Relaxed structures from a DFT study of these cases:
- MoO2Cl2 adsorbed on a full inhibitor layer of bis(dimethylamino)dimethylsilane (bound by SiMe2(NMe2)2 + 2 H* → SiC4H13N* + C2H7N; 2.0 per nm²) on amorphous WO3 with 4.1 OH per nm² (a model of tungsten's native oxide)
- the reaction [C4H12NSi]H* + MoO2Cl2 → [C4H12NSi]MoO2Cl* + HCl at a full inhibitor layer of bis(dimethylamino)dimethylsilane (bound by SiMe2(NMe2)2 + 2 H* → SiC4H13N* + C2H7N; 2.0 per nm²) on amorphous WO3 with 4.1 OH per nm² (a model of tungsten's native oxide)
- MoO2Cl2 adsorbed on a full inhibitor layer of bis(dimethylamino)dimethylsilane (bound by SiMe2(NMe2)2 + 2 H* → SiC4H13N* + C2H7N; 2.0 per nm²), less one molecule per cell, on amorphous WO3 with 4.1 OH per nm² (a model of tungsten's native oxide)
- the reaction O-H* + MoO2Cl2 → O-MoO2Cl* + HCl at a full inhibitor layer of bis(dimethylamino)dimethylsilane (bound by SiMe2(NMe2)2 + 2 H* → SiC4H13N* + C2H7N; 2.0 per nm²), less one molecule per cell, on amorphous WO3 with 4.1 OH per nm² (a model of tungsten's native oxide)
- the reaction O-[C4H13NSi]* + MoO2Cl2 → O-MoOCl2(O[C4H13NSi])* at a full inhibitor layer of bis(dimethylamino)dimethylsilane (bound by SiMe2(NMe2)2 + 2 H* → SiC4H13N* + C2H7N; 2.0 per nm²), less one molecule per cell, on amorphous WO3 with 4.1 OH per nm² (a model of tungsten's native oxide)

They can include metastable forms and reference structures, such as a clean host or a free molecule. Learned potentials proposed many of the starting structures, and made any amorphous part.

A slab (C12Cl2H39MoN3O77Si3W24), relaxed in r2SCAN+rVV10 with the first 41 atoms held:
161
Lattice="13 0 0 -6.5 11.2583 0 0 0 30" pbc="T T F"
O 9.265 6.312 6
O 4.03 7.802 6.834
O 5.083 1.396 6.901
O 6.802 7.093 6.995
W 8.525 6.497 7.505
O 9.619 2.319 7.848
W 5.19 7.299 7.954
O -4.59 11.031 8.09
O 8.461 4.839 8.161
O -3.351 7.589 8.39
W 5.209 1.922 8.495
O -0.436 8.037 8.541
O 4.078 3.421 8.591
O 6.772 2.964 8.651
O 0 2.267 8.779
O 4.562 5.848 8.786
O 1.914 5.646 9.039
W 8.707 3.062 9.056
O 5.324 8.605 9.173
O 6.236 0.538 9.312
O -2.498 9.727 9.434
O 3.776 1.086 9.534
O 7.17 6.813 9.628
W -1.751 8.041 9.59
W 3.143 4.679 9.686
W -3.952 10.958 9.659
O -5.116 9.355 10.006
O -2.032 6.262 10.066
O 8.383 1.628 10.191
O 9.856 3.882 10.182
O 2.038 3.284 10.321
W 0.402 2.379 10.408
O 1.269 0.734 10.642
W 6.707 8.163 10.662
O -0.513 4.042 10.75
W 7.045 0.512 11.014
O 11.819 1.503 11.228
O 2.555 7.682 11.188
O 1.342 10.29 11.179
O 3.686 5.254 11.291
O -0.996 8.367 11.286
O 5.695 9.839 11.321
W -1.927 4.96 11.423
O 5.254 7.319 11.63
O 5.414 0.138 11.781
O -3.494 10.366 11.794
O 9.183 5.707 12.008
O 7.719 7.893 12.216
W 5.124 11.24 12.22
O -1.041 6.089 12.446
W 3.571 7.047 12.39
O 3.297 1.665 12.524
O 7.264 1.718 12.504
O 3.465 10.994 12.701
O 0.624 2.735 12.801
O 10.554 3.732 12.779
W 3.895 0.129 12.931
W 8.757 6.796 13.345
O -2.755 7.739 13.292
W -0.744 8.228 13.28
O 1.011 8.913 13.279
O 2.218 6.06 13.46
O 3.562 8.449 13.597
O 6.109 11.246 13.683
O -1.444 9.757 13.845
O 4.538 5.799 13.986
O 5.317 1.051 14.21
O 7.174 6.072 14.161
W 6.879 1.901 14.319
O 6.231 3.579 14.342
O 7.96 0.133 14.448
O 2.701 3.407 14.376
W 2.308 9.792 14.372
W 0.797 3.183 14.485
O -3.747 11.034 14.528
O 8.693 2.856 14.552
O 9.658 5.463 14.558
W 10.244 3.726 14.653
O -0.823 4.072 14.678
O -0.532 7.309 14.725
O 10.971 1.826 14.808
O -4.655 8.231 14.942
W 2.962 5.212 14.962
O 3.987 10.477 15.298
W 6.06 5.297 15.427
O 0.51 1.746 15.511
O 1.248 4.779 15.648
W -4.596 9.862 15.621
W 11.766 0.454 15.672
O 1.77 9.082 15.82
H 4.046 1.644 16.033
O 4.436 4.453 16.04
H -0.787 5.971 16.119
O 6.733 10.391 16.096
O 6.937 1.768 16.235
O 2.985 6.563 16.273
O 5.55 6.884 16.373
H -1.837 7.963 16.501
O 10.412 3.851 16.574
O 7.139 4.704 16.632
H -3.071 6.69 16.642
H -0.895 10.471 16.743
C 3.734 1.683 17.074
N -1.085 6.094 17.105
C -2.173 7.114 17.089
O -3.688 9.76 17.078
H 2.862 2.333 17.161
O 11.453 0.823 17.317
Si 4.188 7.038 17.317
H 0.395 7.578 17.292
H 3.899 9.523 17.315
H 3.497 0.686 17.44
H 4.99 3.199 17.515
H 0.585 3.513 17.552
Si 6.454 1.298 17.679
H 0.931 5.951 17.72
H 6.631 8.565 17.703
C -0.509 10.769 17.722
Si -1.691 4.467 17.769
C 0.109 6.655 17.798
N 4.841 2.252 17.9
H 0.388 10.173 17.912
C 3.722 8.691 17.992
H -2.371 7.426 18.111
H 2.645 8.656 18.181
C -0.2 3.519 18.306
H 7.525 6.524 18.285
H -0.491 2.488 18.513
H -1.267 10.519 18.467
H 8.6 1.521 18.737
H 3.468 5.093 18.674
H 5.235 5.269 18.712
C 4.288 5.814 18.734
N 6.703 8.389 18.697
H -0.145 6.853 18.839
H -4.286 7.725 18.848
H 7.683 3.016 18.889
H 9.262 5.247 18.899
H 4.245 8.867 18.929
C 7.61 1.928 18.968
C 7.68 7.364 18.965
H 6.216 10.379 19.095
H 0.198 3.967 19.222
C -2.773 4.854 19.22
C 4.426 2.356 19.321
H -5.05 10.021 19.266
H 3.459 2.853 19.379
C 6.933 9.623 19.419
H 4.342 1.352 19.736
H 4.222 6.331 19.694
H 10.046 3.927 19.772
H 5.165 2.922 19.882
H -2.313 5.564 19.911
H 7.347 1.64 19.985
H 7.57 7.004 19.995
O 0.647 8.793 20.441
H 6.797 9.449 20.491
Cl -2.541 8.625 20.901
O -0.531 11.126 21.181
Mo -0.526 9.463 21.436
Cl -0.028 9.029 23.587

A slab (C12Cl2H39MoN3O77Si3W24), relaxed in r2SCAN+rVV10 with the first 41 atoms held:
161
Lattice="13 0 0 -6.5 11.2583 0 0 0 30" pbc="T T F"
O 9.265 6.312 6
O 4.03 7.802 6.834
O 5.083 1.396 6.901
O 6.802 7.093 6.995
W 8.525 6.497 7.505
O 9.619 2.319 7.848
W 5.19 7.299 7.954
O -4.59 11.031 8.09
O 8.461 4.839 8.161
O -3.351 7.589 8.39
W 5.209 1.922 8.495
O -0.436 8.037 8.541
O 4.078 3.421 8.591
O 6.772 2.964 8.651
O 0 2.267 8.779
O 4.562 5.848 8.786
O 1.914 5.646 9.039
W 8.707 3.062 9.056
O 5.324 8.605 9.173
O 6.236 0.538 9.312
O -2.498 9.727 9.434
O 3.776 1.086 9.534
O 7.17 6.813 9.628
W -1.751 8.041 9.59
W 3.143 4.679 9.686
W -3.952 10.958 9.659
O -5.116 9.355 10.006
O -2.032 6.262 10.066
O 8.383 1.628 10.191
O 9.856 3.882 10.182
O 2.038 3.284 10.321
W 0.402 2.379 10.408
O 1.269 0.734 10.642
W 6.707 8.163 10.662
O -0.513 4.042 10.75
W 7.045 0.512 11.014
O 11.819 1.503 11.228
O 2.555 7.682 11.188
O 1.342 10.29 11.179
O 3.686 5.254 11.291
O -0.996 8.367 11.286
O 5.679 9.85 11.274
W -1.922 4.96 11.408
O 5.267 7.317 11.62
O 5.378 0.136 11.757
O -3.505 10.301 11.803
O 9.188 5.69 11.988
O 7.723 7.908 12.232
W 5.126 11.231 12.203
W 3.576 7.045 12.385
O 7.192 1.735 12.47
O -1.048 6.094 12.467
O 3.206 1.532 12.711
O 10.584 3.714 12.733
O 3.473 10.953 12.704
O 0.6 2.804 12.789
W 3.926 0.009 12.952
W 8.712 6.746 13.324
W -0.789 8.111 13.328
O 0.997 8.809 13.282
O -2.785 7.703 13.356
O 2.211 6.107 13.459
O 3.604 8.467 13.563
O 6.164 11.178 13.632
O -1.425 9.701 13.816
O 4.539 5.827 13.989
O 7.196 5.943 14.049
O 5.327 0.971 14.24
O 7.951 0.088 14.345
W 6.834 1.937 14.312
O 2.692 3.519 14.274
W 2.268 9.765 14.272
O 8.668 2.815 14.407
O 6.123 3.529 14.369
W 0.787 3.212 14.486
O 10.988 1.743 14.581
W 10.221 3.678 14.596
O 9.66 5.398 14.57
O -3.708 10.796 14.636
O -0.857 4.03 14.737
O -0.577 7.302 14.826
W 2.941 5.257 14.971
O -4.67 8.106 15.063
O 3.992 10.448 15.327
O 0.567 1.708 15.417
W 11.772 0.449 15.536
W 6.012 5.512 15.48
H 3.772 1.782 15.686
O 1.282 4.722 15.732
W -4.643 9.728 15.722
O 1.809 9.127 15.798
O 6.694 10.301 15.981
O 4.371 4.633 16.11
H -1.571 10.653 16.103
O 7.031 1.735 16.245
O 2.834 6.749 16.163
O 5.804 7.079 16.166
O 10.239 3.484 16.498
O 7.093 4.75 16.647
C 3.491 1.817 16.733
H -2.724 6.311 16.711
H -0.057 10.086 16.733
H 3.892 9.126 16.81
H 2.677 2.526 16.876
C -0.949 10.666 16.996
H 3.183 0.84 17.089
H 4.927 3.171 17.094
O 11.553 0.936 17.17
H 0.205 7.569 17.193
Si 6.13 1.097 17.407
H -0.445 5.226 17.44
O -3.944 9.692 17.366
N 4.66 2.273 17.538
H -4.102 7.113 17.489
H 8.497 4.885 17.578
Si 2.579 7.328 17.643
C -3.235 6.48 17.657
H 2.079 10.274 17.707
N 3.653 8.881 17.783
H -1.459 10.16 17.815
Si 10.583 3.849 18.023
C 0.821 7.703 18.085
H 5.506 7.902 18.08
H -0.037 3.707 18.223
C -0.734 4.552 18.246
N 9.29 5.177 18.213
C 2.939 10.065 18.334
H 3.62 10.916 18.324
H -2.56 6.956 18.368
H 5.501 9.644 18.427
H 0.654 8.713 18.454
C 4.94 8.714 18.521
H 4.302 5.835 18.651
Cl 1.181 0.514 18.883
C 4.225 2.583 18.923
H 3.346 3.221 18.876
H 2.638 5.282 18.897
C 3.291 6.159 18.9
H 0.489 7.01 18.86
H 7.797 0.589 19.126
C 6.889 1.19 19.097
H 9.312 2.026 19.1
H -0.623 5.048 19.213
H 11.053 1.861 19.299
C 10.228 2.573 19.305
H 3.962 1.662 19.441
H 7.152 2.207 19.391
O 7.85 8.323 19.401
H 2.627 9.843 19.355
H 5.021 3.096 19.456
H 7.895 6.084 19.502
Mo -4.269 9.763 19.473
C 8.691 5.346 19.557
H 4.728 8.524 19.572
O -2.613 9.451 19.648
H 6.208 0.776 19.844
H 8.294 4.391 19.894
H 3.28 6.567 19.914
H 10.161 3.014 20.302
H 9.449 5.695 20.259
Cl -4.683 10.315 21.677

A slab (C12Cl2H39MoN3O77Si3W24), relaxed in r2SCAN+rVV10 with the first 41 atoms held:
161
Lattice="13 0 0 -6.5 11.2583 0 0 0 30" pbc="T T F"
O 9.265 6.312 6
O 4.03 7.802 6.834
O 5.083 1.396 6.901
O 6.802 7.093 6.995
W 8.525 6.497 7.505
O 9.619 2.319 7.848
W 5.19 7.299 7.954
O -4.59 11.031 8.09
O 8.461 4.839 8.161
O -3.351 7.589 8.39
W 5.209 1.922 8.495
O -0.436 8.037 8.541
O 4.078 3.421 8.591
O 6.772 2.964 8.651
O 0 2.267 8.779
O 4.562 5.848 8.786
O 1.914 5.646 9.039
W 8.707 3.062 9.056
O 5.324 8.605 9.173
O 6.236 0.538 9.312
O -2.498 9.727 9.434
O 3.776 1.086 9.534
O 7.17 6.813 9.628
W -1.751 8.041 9.59
W 3.143 4.679 9.686
W -3.952 10.958 9.659
O -5.116 9.355 10.006
O -2.032 6.262 10.066
O 8.383 1.628 10.191
O 9.856 3.882 10.182
O 2.038 3.284 10.321
W 0.402 2.379 10.408
O 1.269 0.734 10.642
W 6.707 8.163 10.662
O -0.513 4.042 10.75
W 7.045 0.512 11.014
O 11.819 1.503 11.228
O 2.555 7.682 11.188
O 1.342 10.29 11.179
O 3.686 5.254 11.291
O -0.996 8.367 11.286
O 5.688 9.848 11.304
W -1.923 4.959 11.413
O 5.267 7.317 11.62
O 5.379 0.145 11.754
O -3.504 10.312 11.803
O 9.184 5.693 11.972
O 7.724 7.922 12.225
W 5.126 11.238 12.215
W 3.574 7.048 12.389
O 7.227 1.701 12.494
O -1.052 6.094 12.464
O 3.215 1.561 12.664
O 3.472 10.982 12.711
O 0.601 2.8 12.803
O 10.572 3.725 12.76
W 3.923 0.039 12.941
W 8.71 6.752 13.306
O -2.785 7.713 13.346
W -0.797 8.137 13.318
O 0.992 8.843 13.29
O 2.225 6.09 13.455
O 3.598 8.472 13.568
O 6.132 11.221 13.67
O -1.441 9.719 13.824
O 4.546 5.816 13.969
O 7.207 5.95 14.04
O 5.318 0.983 14.234
W 6.837 1.931 14.323
O 2.703 3.473 14.301
O 6.147 3.533 14.327
W 2.267 9.753 14.311
O 7.964 0.087 14.416
O 8.667 2.841 14.475
W 0.784 3.217 14.498
W 10.213 3.717 14.626
O 9.661 5.436 14.555
O -3.73 10.837 14.611
O 10.95 1.778 14.701
O -0.858 4.037 14.74
O -0.558 7.316 14.804
W 2.993 5.218 14.951
O 8.298 8.138 15.012
O 4.004 10.443 15.352
O 0.535 1.732 15.463
W 6.054 5.475 15.493
W 11.758 0.463 15.594
O 1.282 4.756 15.683
W -4.639 9.745 15.688
H 3.812 1.775 15.776
O 1.818 9.076 15.819
O 6.714 10.324 16.024
O 4.409 4.562 16.078
H -1.495 10.577 16.124
O 2.918 6.686 16.19
O 5.783 7.037 16.189
O 6.972 1.755 16.256
H -2.576 6.434 16.345
O 10.269 3.682 16.551
O 7.13 4.742 16.64
C 3.503 1.78 16.817
H 4.037 9.056 16.826
H 0.009 10.036 16.808
H 2.7 2.502 16.961
H -0.936 6.231 16.95
C -0.895 10.613 17.033
H 3.167 0.798 17.135
O 11.518 0.898 17.248
C -1.94 6.553 17.216
H 4.922 3.116 17.326
O -3.852 9.664 17.3
Si 6.163 1.053 17.443
H 0.265 4.322 17.521
H -1.925 7.595 17.533
N 4.657 2.178 17.674
Si 2.964 7.137 17.726
H 0.646 7.976 17.797
N 3.849 8.796 17.808
H 2.071 9.934 17.844
H -1.422 10.129 17.855
H -0.065 2.656 17.997
Si -2.126 3.886 18.019
H 5.811 8.051 18.048
C -0.302 3.7 18.216
N -2.487 5.705 18.326
H 9.498 5.845 18.315
H 3.558 10.829 18.257
C 1.276 7.366 18.442
C 3.013 9.893 18.378
H 4.959 5.842 18.494
H 0.842 6.364 18.482
C 5.159 8.778 18.525
H 5.586 9.779 18.465
H 3.419 5.018 18.768
C 3.927 5.984 18.816
O 8.422 7.721 18.916
H 8.019 0.698 18.969
Cl 1.183 0.142 19.061
C 7.021 1.121 19.081
H 9.904 1.968 19.115
C 4.209 2.288 19.087
H 3.262 2.826 19.12
H 0.011 3.898 19.244
C 9.898 3.036 19.33
H 8.865 3.385 19.328
Mo -4.203 9.331 19.316
H 2.847 9.69 19.435
H 4.049 1.288 19.49
H 7.142 2.133 19.463
H 1.275 7.772 19.456
H 4.987 8.522 19.569
H 4.956 2.813 19.676
C -2.003 6.14 19.664
O -2.566 9.446 19.727
H 6.486 0.525 19.824
H -0.946 5.903 19.752
H -2.135 7.213 19.77
H 3.916 6.311 19.859
H 10.324 3.179 20.325
H -2.564 5.619 20.437
Cl -5.147 9.252 21.43

A slab (C12H39N3O75Si3W24), relaxed in r2SCAN+rVV10 with the first 41 atoms held:
156
Lattice="13 0 0 -6.5 11.2583 0 0 0 27.5" pbc="T T F"
O 9.265 6.312 6
O 4.03 7.802 6.834
O 5.083 1.396 6.901
O 6.802 7.093 6.995
W 8.525 6.497 7.505
O 9.619 2.319 7.848
W 5.19 7.299 7.954
O -4.59 11.031 8.09
O 8.461 4.839 8.161
O -3.351 7.589 8.39
W 5.209 1.922 8.495
O -0.436 8.037 8.541
O 4.078 3.421 8.591
O 6.772 2.964 8.651
O 0 2.267 8.779
O 4.562 5.848 8.786
O 1.914 5.646 9.039
W 8.707 3.062 9.056
O 5.324 8.605 9.173
O 6.236 0.538 9.312
O -2.498 9.727 9.434
O 3.776 1.086 9.534
O 7.17 6.813 9.628
W -1.751 8.041 9.59
W 3.143 4.679 9.686
W -3.952 10.958 9.659
O -5.116 9.355 10.006
O -2.032 6.262 10.066
O 8.383 1.628 10.191
O 9.856 3.882 10.182
O 2.038 3.284 10.321
W 0.402 2.379 10.407
O 1.269 0.734 10.642
W 6.707 8.163 10.662
O -0.513 4.042 10.75
W 7.045 0.512 11.014
O 11.819 1.503 11.228
O 2.555 7.682 11.188
O 1.342 10.29 11.179
O 3.686 5.254 11.291
O -0.996 8.367 11.286
O 5.698 9.839 11.318
W -1.926 4.961 11.422
O 5.253 7.321 11.631
O 5.413 0.142 11.78
O -3.495 10.367 11.79
O 9.186 5.705 12.009
O 7.717 7.888 12.216
W 5.127 11.24 12.219
O -1.04 6.087 12.448
W 3.572 7.047 12.391
O 3.294 1.664 12.532
O 7.263 1.723 12.502
O 3.467 10.994 12.693
O 0.627 2.741 12.802
O 10.557 3.73 12.777
W 3.892 0.126 12.932
W 8.754 6.792 13.346
O -2.758 7.736 13.294
W -0.75 8.223 13.284
O 1.008 8.904 13.28
O 2.217 6.075 13.469
O 3.562 8.453 13.598
O 6.11 11.237 13.685
O -1.447 9.756 13.836
O 4.543 5.799 13.99
O 5.319 1.039 14.208
O 7.186 6.045 14.159
W 6.88 1.888 14.316
O 6.218 3.561 14.34
O 7.964 0.133 14.434
O 2.702 3.434 14.378
W 2.303 9.787 14.371
W 0.804 3.199 14.483
O -3.755 11.025 14.523
O 8.691 2.857 14.558
W 10.248 3.721 14.648
O 9.667 5.459 14.561
O -0.815 4.087 14.679
O -0.548 7.315 14.739
O 10.977 1.823 14.774
O -4.671 8.229 14.934
W 2.965 5.242 14.979
O 3.971 10.48 15.306
W 6.073 5.271 15.43
O 0.513 1.76 15.501
W -4.615 9.86 15.615
W 11.755 0.456 15.664
O 1.26 4.805 15.666
O 1.742 9.092 15.82
H 4.055 1.609 16.022
O 4.431 4.46 16.053
H -0.822 5.985 16.126
O 6.721 10.406 16.097
O 6.933 1.745 16.235
O 3.025 6.623 16.267
O 5.605 6.855 16.378
H -1.943 7.934 16.533
O 10.431 3.827 16.572
O 7.146 4.654 16.626
H -3.121 6.607 16.65
H -1.059 10.473 16.994
C 3.732 1.663 17.059
H 2.851 2.301 17.124
N -1.116 6.09 17.116
C -2.246 7.065 17.11
O -3.709 9.763 17.073
O 11.443 0.863 17.299
Si 4.248 7.072 17.305
H 0.328 7.612 17.274
H 3.508 0.67 17.443
H 3.159 9.278 17.432
H 4.955 3.21 17.48
H 0.658 3.573 17.525
Si 6.453 1.336 17.695
H 0.904 6.007 17.724
H 4.894 9.4 17.73
Si -1.658 4.432 17.761
C 0.065 6.692 17.796
H 0.485 10.244 17.8
C -0.455 10.802 17.843
N 4.824 2.267 17.883
H 7.78 7.619 17.905
C 4.007 8.798 17.914
H -2.469 7.358 18.133
C -0.133 3.523 18.271
H -0.388 2.477 18.446
H 3.454 5.076 18.537
H 8.592 1.651 18.746
C 4.224 5.83 18.714
H 6.954 9.849 18.692
H 5.191 5.326 18.797
H -0.191 6.897 18.836
H -0.977 10.533 18.764
H 7.632 3.119 18.871
H 9.303 5.136 18.948
H 7.394 6.199 18.859
C 7.643 7.259 18.926
C 7.59 2.032 18.97
H 3.851 8.775 18.994
H 0.238 3.959 19.204
C -2.72 4.755 19.242
C 4.392 2.39 19.296
H 3.421 2.881 19.338
H 8.604 7.372 19.455
N 6.556 7.988 19.549
H 4.305 1.39 19.723
H 4.021 6.321 19.668
C 6.852 9.405 19.684
H 10.13 3.808 19.767
H 5.119 2.972 19.856
H -2.263 5.454 19.945
H 7.343 1.761 19.998
H -5.211 9.605 20.232
H 6.03 9.911 20.191
H 6.365 7.593 20.463

A slab (C12Cl2H39MoN3O77Si3W24), relaxed in r2SCAN+rVV10 with the first 41 atoms held:
161
Lattice="13 0 0 -6.5 11.2583 0 0 0 30" pbc="T T F"
O 9.265 6.312 6
O 4.03 7.802 6.834
O 5.083 1.396 6.901
O 6.802 7.093 6.995
W 8.525 6.497 7.505
O 9.619 2.319 7.848
W 5.19 7.299 7.954
O -4.59 11.031 8.09
O 8.461 4.839 8.161
O -3.351 7.589 8.39
W 5.209 1.922 8.495
O -0.436 8.037 8.541
O 4.078 3.421 8.591
O 6.772 2.964 8.651
O 0 2.267 8.779
O 4.562 5.848 8.786
O 1.914 5.646 9.039
W 8.707 3.062 9.056
O 5.324 8.605 9.173
O 6.236 0.538 9.312
O -2.498 9.727 9.434
O 3.776 1.086 9.534
O 7.17 6.813 9.628
W -1.751 8.041 9.59
W 3.143 4.679 9.686
W -3.952 10.958 9.659
O -5.116 9.355 10.006
O -2.032 6.262 10.066
O 8.383 1.628 10.191
O 9.856 3.882 10.182
O 2.038 3.284 10.321
W 0.402 2.379 10.408
O 1.269 0.734 10.642
W 6.707 8.163 10.662
O -0.513 4.042 10.75
W 7.045 0.512 11.014
O 11.819 1.503 11.228
O 2.555 7.682 11.188
O 1.342 10.29 11.179
O 3.686 5.254 11.291
O -0.996 8.367 11.286
O 5.7 9.839 11.328
W -1.925 4.961 11.426
O 5.253 7.32 11.63
O 5.411 0.139 11.778
O -3.5 10.369 11.794
O 9.184 5.706 12.003
O 7.715 7.893 12.216
W 5.124 11.242 12.222
O -1.04 6.092 12.448
W 3.571 7.045 12.39
O 3.299 1.667 12.527
O 7.265 1.71 12.505
O 3.464 10.996 12.697
O 0.612 2.75 12.824
O 10.564 3.739 12.785
W 3.895 0.129 12.929
W 8.756 6.795 13.34
O -2.758 7.742 13.284
W -0.753 8.222 13.282
O 1.008 8.904 13.282
O 2.219 6.062 13.462
O 3.562 8.451 13.598
O 6.099 11.257 13.692
O -1.449 9.754 13.838
O 4.541 5.801 13.985
O 7.184 6.049 14.148
O 5.318 1.035 14.217
W 6.879 1.881 14.32
O 6.214 3.558 14.326
O 2.696 3.416 14.386
W 2.302 9.78 14.373
O 7.962 0.126 14.45
O 8.683 2.866 14.536
W 0.79 3.197 14.508
O -3.753 11.04 14.525
O 9.663 5.474 14.557
W 10.235 3.732 14.66
O -0.833 4.079 14.711
O -0.554 7.312 14.734
O 10.953 1.831 14.821
O -4.663 8.234 14.933
W 2.969 5.217 14.967
O 3.971 10.478 15.31
W 6.08 5.254 15.412
O 0.499 1.755 15.524
W -4.614 9.868 15.606
W 11.748 0.457 15.676
O 1.256 4.797 15.665
O 1.762 9.084 15.829
O 4.434 4.453 16.038
H 4.077 1.654 16.131
H -0.886 6.002 16.131
O 6.718 10.392 16.087
O 6.949 1.765 16.231
O 3.006 6.607 16.262
O 5.607 6.841 16.368
H -1.945 7.99 16.487
O 10.364 3.856 16.579
O 7.161 4.656 16.61
H -3.17 6.708 16.622
H -1.035 10.492 16.886
N -1.188 6.132 17.115
C -2.284 7.145 17.08
O -3.733 9.778 17.082
C 3.796 1.698 17.181
O 11.455 0.82 17.326
H 2.936 2.359 17.292
Si 4.239 7.024 17.279
H 0.29 7.62 17.28
H 3.238 9.266 17.464
H 3.559 0.702 17.552
H 5.09 3.197 17.599
H 0.485 3.568 17.604
Si 6.533 1.284 17.695
H 0.828 6 17.73
H 4.976 9.335 17.692
H 0.497 10.176 17.686
Si -1.792 4.51 17.795
C 0.005 6.705 17.801
C -0.425 10.761 17.752
C 4.083 8.754 17.921
N 4.935 2.25 17.976
H -2.498 7.471 18.095
H 7.429 8.158 18.088
C -0.303 3.575 18.357
H 3.57 4.976 18.484
H -5.635 10.615 18.536
H -0.595 2.544 18.561
H 8.721 1.515 18.66
C 4.254 5.799 18.701
H -0.958 10.464 18.658
H 9.104 5.25 18.811
H -0.25 6.917 18.84
C 7.734 1.891 18.949
H 7.783 2.982 18.922
H 5.253 5.382 18.858
H 3.94 8.751 19.004
C 10.073 4.925 19.194
C 7.296 7.96 19.155
H 0.09 4.022 19.274
C 4.575 2.35 19.414
H 7.857 7.062 19.415
H 6.236 7.778 19.353
H 3.615 2.854 19.516
H 3.941 6.256 19.643
C -5.878 10.372 19.574
H 6.035 10.287 19.655
H 4.499 1.343 19.827
H 9.9 4.035 19.803
H 5.338 2.912 19.946
H -2.522 5.696 19.854
N -5.25 9.107 19.933
H 7.528 1.566 19.969
H -5.526 11.167 20.228
Cl -1.941 8.714 20.636
Cl 7.011 4.776 21.425
Mo -4.098 8.806 21.404
H 7.678 5.854 21.791
O 8.476 7.306 22.122
O -4.277 10.112 22.454

A slab (C12ClH38MoN3O77Si3W24), relaxed in r2SCAN+rVV10 with the first 41 atoms held:
159
Lattice="13 0 0 -6.5 11.2583 0 0 0 30" pbc="T T F"
O 9.265 6.312 6
O 4.03 7.802 6.834
O 5.083 1.396 6.901
O 6.802 7.093 6.995
W 8.525 6.497 7.505
O 9.619 2.319 7.848
W 5.19 7.299 7.954
O -4.59 11.031 8.09
O 8.461 4.839 8.161
O -3.351 7.589 8.39
W 5.209 1.922 8.495
O -0.436 8.037 8.541
O 4.078 3.421 8.591
O 6.772 2.964 8.651
O 0 2.267 8.779
O 4.562 5.848 8.786
O 1.914 5.646 9.039
W 8.707 3.062 9.056
O 5.324 8.605 9.173
O 6.236 0.538 9.312
O -2.498 9.727 9.434
O 3.776 1.086 9.534
O 7.17 6.813 9.628
W -1.751 8.041 9.59
W 3.143 4.679 9.686
W -3.952 10.958 9.659
O -5.116 9.355 10.006
O -2.032 6.262 10.066
O 8.383 1.628 10.191
O 9.856 3.882 10.182
O 2.038 3.284 10.321
W 0.402 2.379 10.408
O 1.269 0.734 10.642
W 6.707 8.163 10.662
O -0.513 4.042 10.75
W 7.045 0.512 11.014
O 11.819 1.503 11.228
O 2.555 7.682 11.188
O 1.342 10.29 11.179
O 3.686 5.254 11.291
O -0.996 8.367 11.286
O 5.697 9.836 11.33
W -1.925 4.962 11.426
O 5.254 7.317 11.632
O 5.408 0.145 11.779
O -3.497 10.363 11.794
O 9.191 5.708 11.996
O 7.719 7.897 12.213
W 5.118 11.242 12.217
O -1.034 6.091 12.445
W 3.571 7.046 12.391
O 7.271 1.703 12.509
O 3.285 1.654 12.552
O 3.458 11.002 12.697
O 0.616 2.764 12.827
O 10.565 3.74 12.787
W 3.896 0.116 12.936
W 8.761 6.796 13.335
O -2.753 7.745 13.279
W -0.747 8.219 13.281
O 1.013 8.905 13.288
O 2.223 6.069 13.477
O 3.571 8.456 13.593
O 12.598 0.016 13.683
O -1.439 9.753 13.84
O 4.539 5.799 13.989
O 7.182 6.038 14.117
O 5.32 1.033 14.218
W 6.88 1.882 14.323
O 6.215 3.558 14.32
O 2.701 3.419 14.401
W 2.309 9.782 14.375
O 7.957 0.123 14.467
O 8.685 2.865 14.537
W 0.791 3.205 14.512
O -3.741 11.005 14.539
O 9.662 5.478 14.552
W 10.234 3.735 14.662
O -0.834 4.081 14.72
O -0.547 7.306 14.731
O 10.956 1.843 14.836
O -4.66 8.204 14.933
W 2.974 5.219 14.979
O 3.981 10.493 15.292
W 6.088 5.261 15.4
O 0.504 1.759 15.526
W -4.614 9.836 15.614
W 11.763 0.464 15.674
O 1.255 4.805 15.666
O 1.8 9.073 15.835
O 4.452 4.454 16.046
H 4.044 1.606 16.072
H -0.876 6.008 16.133
O 6.716 10.379 16.062
O 6.939 1.784 16.236
O 3.02 6.579 16.301
O 5.621 6.865 16.337
H -1.897 8.02 16.495
O 10.351 3.875 16.581
O 7.175 4.675 16.597
H -3.143 6.756 16.592
H -1.036 10.495 16.869
C 3.745 1.654 17.117
N -1.18 6.146 17.115
C -2.261 7.175 17.072
O -3.755 9.743 17.101
H 2.868 2.295 17.208
H 3.804 9.458 17.174
O 11.473 0.807 17.329
Si 4.275 7.026 17.28
H 0.319 7.611 17.285
H 3.524 0.657 17.496
H 4.99 3.187 17.53
H 0.441 3.548 17.626
Si 6.478 1.306 17.687
H 0.83 5.985 17.741
H 0.508 10.217 17.66
C -0.431 10.774 17.737
Si -1.814 4.538 17.798
C 0.018 6.702 17.806
N 4.856 2.242 17.924
C 4.026 8.726 17.944
H -2.491 7.494 18.085
C -0.346 3.583 18.38
H -5.931 10.36 18.367
H 4.908 9.06 18.492
H -0.658 2.559 18.595
H 3.185 8.703 18.644
H -0.951 10.453 18.642
H 8.63 1.576 18.728
H 3.598 5.097 18.686
H 5.358 5.302 18.704
C 4.402 5.834 18.726
H 9.099 5.37 18.795
H -0.239 6.921 18.843
H 7.674 3.042 18.911
C 7.631 1.951 18.972
H 7.145 7.96 19.07
C 10.042 4.98 19.184
H 0.059 4.032 19.291
C 4.46 2.35 19.352
H 3.483 2.827 19.423
C -5.834 10.66 19.412
H 1.25 0.319 19.463
H 4.327 6.355 19.684
H 4.393 1.352 19.784
H 9.824 4.081 19.764
H 6.162 10.851 19.805
H 5.194 2.939 19.896
H -2.522 5.715 19.866
H 7.389 1.646 19.991
C 7.136 8.316 20.107
N -5.191 9.604 20.18
H 6.097 8.407 20.441
Cl -1.896 8.727 20.572
H 7.641 7.577 20.73
Mo -3.751 9.794 21.408
O 3.04 0.194 21.615
O -4.189 9.028 22.856
